Relaxed surfaces of AlIn2N3 (Imm2)

Miller indices refer to the conventional cell with roughly a = 3.4 Å, b = 10.1 Å, c = 4.8 Å. A slab's termination, or an adsorbate's site, needn't be the most stable one. Unless it was free, the lattice is the bulk crystal's, which may come from another functional.

A (010) slab (3 Al, 6 In and 9 N atoms), relaxed in r2SCAN+rVV10:
18
Lattice="3.3506 0 0 0 4.7869 0 0 0 27.7947" pbc="T T F"
N 1.675 1.292 7.231
In 0 0.127 7.334
Al 1.675 2.347 8.773
N 0 3.328 8.807
N 1.675 1.292 10.363
In 0 4.743 10.491
In 1.675 2.346 12.237
N 0 3.676 12.352
N 1.675 0.945 13.897
Al 0 4.746 13.897
N 0 3.676 15.443
In 1.675 2.346 15.558
In 0 4.743 17.304
N 1.675 1.292 17.431
Al 1.675 2.347 19.022
N 0 3.328 18.988
In 0 0.127 20.461
N 1.675 1.292 20.563

A (100) slab (7 Al, 14 In and 21 N atoms), relaxed in r2SCAN+rVV10:
42
Lattice="4.7869 0 0 0 10.1446 0 0 0 24.3919" pbc="T T F"
N 3.757 1.526 7.103
N 3.757 8.619 7.103
In 4.602 3.38 7.275
N 3.439 5.072 7.296
In 4.602 6.765 7.275
Al 4.605 0 7.508
In 2.387 1.671 8.763
N 1.326 3.523 8.801
N 1.326 6.622 8.801
In 2.387 8.474 8.763
N 1.028 0 8.926
Al 2.392 5.072 8.856
N 3.699 1.545 10.502
In 4.776 3.412 10.514
N 3.369 5.072 10.545
In 4.776 6.733 10.514
N 3.699 8.599 10.502
Al 4.775 0 10.563
N 0.984 0 12.196
In 2.389 1.658 12.196
N 1.309 3.524 12.196
Al 2.384 5.072 12.196
N 1.309 6.621 12.196
In 2.389 8.486 12.196
Al 4.775 0 13.829
N 3.369 5.072 13.847
N 3.699 1.545 13.89
In 4.776 3.412 13.878
In 4.776 6.733 13.878
N 3.699 8.599 13.89
N 1.028 0 15.466
Al 2.392 5.072 15.536
In 2.387 1.671 15.629
N 1.326 3.523 15.591
N 1.326 6.622 15.591
In 2.387 8.474 15.629
Al 4.605 0 16.884
In 4.602 3.38 17.117
N 3.439 5.072 17.096
In 4.602 6.765 17.117
N 3.757 1.526 17.289
N 3.757 8.619 17.289

A (132) slab (7 Al, 14 In and 21 N atoms), relaxed in r2SCAN+rVV10 with the first 18 atoms held:
42
Lattice="5.8535 0 0 0.0393 8.2353 0 0 0 24.7777" pbc="T T F"
N 4.021 3.539 10.545
In 2.012 2.731 10.711
Al 3.945 5.476 10.694
N 5.722 6.088 10.713
In 5.879 8.222 10.675
N 2.043 0.596 10.857
N 3.062 6.27 12.233
N 4.724 0.584 12.401
In 4.881 2.718 12.363
In 1.053 5.462 12.398
Al 2.986 8.207 12.381
N 1.084 3.327 12.545
N 2.064 0.766 13.921
Al 1.988 2.703 14.069
N 3.765 3.315 14.089
In 3.922 5.449 14.05
In 0.094 8.194 14.086
N 0.125 6.058 14.232
N 1.809 0.562 7.299
N 5.848 6.461 7.3
In 2.114 2.574 7.441
N 4.028 3.324 7.381
In 4.136 5.369 7.45
Al 0.184 8.215 7.613
N 4.944 0.867 8.877
Al 4.898 2.774 8.963
N 0.83 3.368 8.973
In 0.992 5.495 8.958
In 3.021 8.196 8.988
N 3.028 6.078 9.151
N 1.093 3.485 15.617
In 4.942 2.712 15.848
Al 1.033 5.404 15.773
N 2.793 6.074 15.78
In 2.95 8.199 15.8
N 4.949 0.576 15.947
Al 0.262 7.972 17.148
N 0.154 6.177 17.243
In 4.111 5.382 17.332
In 2.091 2.611 17.359
N 1.755 0.594 17.498
N 3.987 3.359 17.691

A (101) slab (5 Al, 10 In and 15 N atoms), relaxed in r2SCAN+rVV10 with the first 6 atoms held:
30
Lattice="5.843 0 0 -2.9215 5.0723 0 0 0 26.1268" pbc="T T F"
N 1.828 0 12.66
N -0.815 1.547 12.855
N 2.107 3.526 12.855
Al 0.059 0 13.467
In 2.98 1.655 13.466
In 0.058 3.417 13.466
N 3.057 1.533 7.543
N 0.136 3.539 7.543
N 5.63 0 7.612
In 1.006 1.673 7.825
In -1.916 3.4 7.825
Al 3.87 0 8.144
N 3.743 0 10.062
N 1.132 1.552 10.097
N -1.789 3.52 10.097
Al 1.979 0 10.716
In -0.91 1.667 10.677
In 2.012 3.405 10.677
N 5.787 0 15.437
N 3.085 1.542 15.635
N 0.164 3.53 15.635
Al 4.02 0 16.157
In 1.039 1.692 16.256
In -1.883 3.38 16.256
N 3.936 0 18.062
N 1.242 1.58 18.494
N -1.679 3.493 18.494
Al 2.179 0 18.562
In -0.828 1.559 19.21
In 2.094 3.513 19.21
